Relaxed surfaces of InTaGeO6 (P42nm)

Miller indices refer to the conventional cell with roughly a = 4.7 Å, c = 9.2 Å. A slab's termination, or an adsorbate's site, needn't be the most stable one. Unless it was free, the lattice is the bulk crystal's, which may come from another functional.

A (110) slab (8 Ge, 8 In, 48 O and 8 Ta atoms), relaxed in r2SCAN:
72
Lattice="6.6217 0 0 0 9.211 0 0 0 27.6538" pbc="T T F"
O 0 6.216 7.337
O 0 2.792 7.467
O 0 9.162 7.518
Ta 0 7.568 8.539
Ge 0 1.455 8.587
In 0 4.507 8.554
O 2.013 1.651 8.694
O 4.609 1.651 8.694
O 2.069 7.455 8.689
O 4.553 7.455 8.689
O 2.147 4.657 8.779
O 4.474 4.657 8.779
In 3.311 9.152 8.975
Ta 3.311 3.03 9.085
Ge 3.311 6.112 9.07
O 0 0.125 9.908
O 0 2.942 10.145
O 0 6.266 10.135
O 3.311 2.97 10.915
O 3.311 6.255 10.852
O 3.311 0.103 11.067
In 0 0.025 11.981
Ta 0 3.07 12.024
Ge 0 6.183 11.968
O 1.196 4.699 12.149
O 5.426 4.699 12.149
O 1.332 7.549 12.094
O 5.29 7.549 12.094
O 1.428 1.705 12.163
O 5.194 1.705 12.163
Ge 3.311 1.54 12.326
Ta 3.311 7.681 12.282
In 3.311 4.645 12.378
O 3.311 0.061 13.479
O 3.311 2.922 13.54
O 3.311 6.365 13.679
O 0 6.365 13.975
O 0 2.922 14.114
O 0 0.061 14.175
Ge 0 1.54 15.328
In 0 4.645 15.276
Ta 0 7.681 15.372
O 1.883 1.705 15.491
O 4.739 1.705 15.491
O 2.115 4.699 15.504
O 4.507 4.699 15.504
Ta 3.311 3.07 15.63
O 1.979 7.549 15.56
O 4.642 7.549 15.56
In 3.311 0.025 15.672
Ge 3.311 6.183 15.685
O 0 0.103 16.586
O 0 2.97 16.739
O 0 6.255 16.802
O 3.311 2.942 17.509
O 3.311 6.266 17.519
O 3.311 0.125 17.746
Ta 0 3.03 18.569
Ge 0 6.112 18.583
In 0 9.152 18.679
O 1.163 4.657 18.875
O 5.458 4.657 18.875
O 1.298 1.651 18.96
O 5.324 1.651 18.96
O 1.242 7.455 18.965
O 5.38 7.455 18.965
Ge 3.311 1.455 19.066
In 3.311 4.507 19.1
Ta 3.311 7.568 19.115
O 3.311 9.162 20.136
O 3.311 2.792 20.187
O 3.311 6.216 20.317

A (100) slab (6 Ge, 6 In, 36 O and 6 Ta atoms), relaxed in r2SCAN:
54
Lattice="4.6823 0 0 0 9.211 0 0 0 28.6006" pbc="T T F"
O 1.788 6.292 7.326
O 1.862 2.776 7.37
O 1.498 0.02 7.632
In 2.322 4.523 8.358
Ge 2.232 1.496 8.512
Ta 2.132 7.675 8.476
O 3.323 0.094 9.146
O 3.414 6.237 9.317
O 3.376 2.885 9.375
O 1.035 1.666 9.875
O 0.858 4.662 9.946
O 0.893 7.532 9.87
Ge 4.587 6.13 10.749
In 4.58 0.024 10.822
Ta 4.665 3.069 10.792
O 3.786 4.674 11.622
O 3.66 7.515 11.658
O 3.639 1.703 11.8
O 1.262 6.294 12.113
O 1.368 2.918 12.242
O 1.44 0.068 12.286
Ge 2.296 1.554 13.137
In 2.286 4.606 13.137
Ta 2.269 7.638 13.111
O 3.137 0.063 13.949
O 3.229 2.92 14.079
O 3.298 6.289 14.095
O 0.957 1.683 14.506
O 0.888 7.525 14.521
O 0.796 4.669 14.651
In 4.627 0 15.464
Ta 4.61 3.032 15.49
Ge 4.637 6.159 15.464
O 3.781 4.673 16.315
O 3.709 7.523 16.358
O 3.604 1.688 16.487
O 1.298 6.309 16.801
O 1.319 2.91 16.942
O 1.445 0.069 16.978
In 2.239 4.63 17.779
Ta 2.324 7.675 17.809
Ge 2.246 1.524 17.852
O 3.199 0.057 18.654
O 3.235 2.926 18.731
O 3.376 6.272 18.725
O 1.035 7.49 19.226
O 1.073 1.632 19.284
O 0.982 4.7 19.454
Ta 4.473 3.07 20.125
Ge 4.574 6.102 20.089
In 4.663 9.128 20.242
O 3.839 4.626 20.969
O 4.203 7.381 21.23
O 4.129 1.686 21.274

A (101) slab (6 Ge, 6 In, 36 O and 6 Ta atoms), relaxed in r2SCAN with the first 18 atoms held:
54
Lattice="4.6823 0 0 0 10.3328 0 0 0 26.242" pbc="T T F"
O 1.344 2.864 11.624
O 0.997 8.031 11.624
In 2.341 0.909 11.749
In 0 6.075 11.749
O 3.75 4.15 11.816
O 3.274 9.317 11.816
O 0.841 0.294 13.119
Ta 2.341 3.623 13.129
O 1.501 5.46 13.119
Ta 0 8.789 13.129
O 3.339 1.96 13.402
O 3.685 7.127 13.402
O 0.933 2.874 14.328
O 1.409 8.04 14.328
Ge 0 1.234 14.541
Ge 2.341 6.401 14.541
O 3.182 4.698 14.618
O 3.842 9.865 14.618
O 1.523 4.741 7.447
O 0.819 9.907 7.447
O 3.546 1.37 7.484
O 3.477 6.537 7.484
In 2.439 2.955 7.767
In 4.584 8.121 7.767
Ta 0.002 0.576 8.815
Ta 2.339 5.743 8.815
O 0.933 2.336 9.026
O 1.409 7.503 9.026
O 3.481 4.153 9.193
O 3.543 9.32 9.193
O 0.992 4.979 10.198
O 1.349 10.146 10.198
Ge 0.017 3.357 10.346
Ge 2.324 8.524 10.346
O 3.794 1.698 10.43
O 3.229 6.865 10.43
In 4.644 3.985 15.797
In 2.379 9.151 15.797
O 1.276 0.742 15.935
O 1.065 5.909 15.935
O 3.681 2.018 16.082
O 3.343 7.184 16.082
O 1.334 3.255 17.116
O 1.007 8.421 17.116
Ta 2.332 1.493 17.425
Ta 0.01 6.659 17.425
O 3.643 4.977 17.541
O 3.38 10.144 17.541
Ge 2.206 4.285 18.273
Ge 0.135 9.451 18.273
O 1.099 0.484 18.705
O 1.242 5.651 18.705
O 2.839 2.734 18.881
O 4.184 7.9 18.881

A (210) slab (10 Ge, 10 In, 60 O and 10 Ta atoms), relaxed in r2SCAN with the first 36 atoms held:
90
Lattice="9.211 0 0 0 10.4699 0 0 0 26.1072" pbc="T T F"
Ge 1.539 1.047 11.037
In 4.59 1.047 11.037
Ta 7.634 1.047 11.037
O 1.671 2.85 11.638
O 7.51 2.937 11.667
O 4.662 3.06 11.708
O 6.276 7.775 11.793
O 2.904 7.746 11.88
O 0.057 7.705 12.003
Ta 3.029 4.188 12.084
Ge 6.145 4.188 12.084
In 9.195 4.188 12.084
O 0.057 0.671 12.165
O 2.904 0.63 12.288
O 6.276 0.601 12.375
O 4.662 5.316 12.46
O 7.51 5.439 12.501
O 1.671 5.526 12.53
Ge 1.539 7.329 13.131
In 4.59 7.329 13.131
Ta 7.634 7.329 13.131
O 1.671 9.132 13.732
O 7.51 9.219 13.761
O 4.662 9.342 13.802
O 6.276 3.587 13.887
O 2.904 3.558 13.974
O 0.057 3.517 14.097
Ta 3.029 0 14.178
Ge 6.145 0 14.178
In 9.195 0 14.178
O 0.057 6.953 14.259
O 2.904 6.912 14.382
O 6.276 6.883 14.469
O 4.662 1.128 14.554
O 1.671 1.338 14.624
O 7.51 1.251 14.595
O 1.664 0.945 7.117
O 7.335 1.091 7.113
O 4.603 0.835 7.595
O 6.161 5.71 7.65
In 9.083 1.967 7.776
O 9.131 5.537 7.779
O 2.723 5.635 7.775
Ta 3.041 1.82 7.944
Ge 6.076 1.991 7.957
O 4.649 3.187 7.952
O 1.554 3.265 8.173
O 7.444 3.329 8.257
Ge 1.405 5.007 8.737
In 4.459 5.187 8.746
Ta 7.528 5.219 8.742
O 1.63 7.469 9.246
O 7.432 7.327 9.373
O 4.63 7.316 9.559
O 6.254 1.486 9.726
O 2.9 1.426 9.788
O 0.032 1.341 9.874
In 9.135 8.373 9.978
O 0.108 4.946 10.102
Ta 3.026 8.296 10.091
Ge 6.11 8.337 10.078
O 2.9 4.798 10.241
O 4.683 9.557 10.241
O 6.237 4.834 10.299
O 7.458 9.642 10.28
O 1.685 9.752 10.357
Ge 1.478 3.044 15.291
Ta 7.552 3.044 15.359
In 4.485 3.091 15.359
O 4.611 5.23 16.018
O 2.89 9.699 15.981
O 6.274 9.879 15.993
O 1.677 5.114 16.166
O 7.389 5.105 16.151
In 9.129 6.218 16.236
Ta 3.03 6.386 16.157
Ge 6.071 6.356 16.183
O 0.079 9.846 16.194
O 9.168 2.843 16.367
O 6.187 2.697 16.538
O 2.779 2.802 16.472
O 4.68 7.439 16.869
O 7.439 7.426 16.98
O 1.624 7.527 16.975
Ge 1.475 9.351 17.345
Ta 7.622 9.297 17.415
In 4.508 9.609 17.416
O 9.187 9.185 18.456
O 2.747 9.7 18.496
O 6.267 9.671 18.58
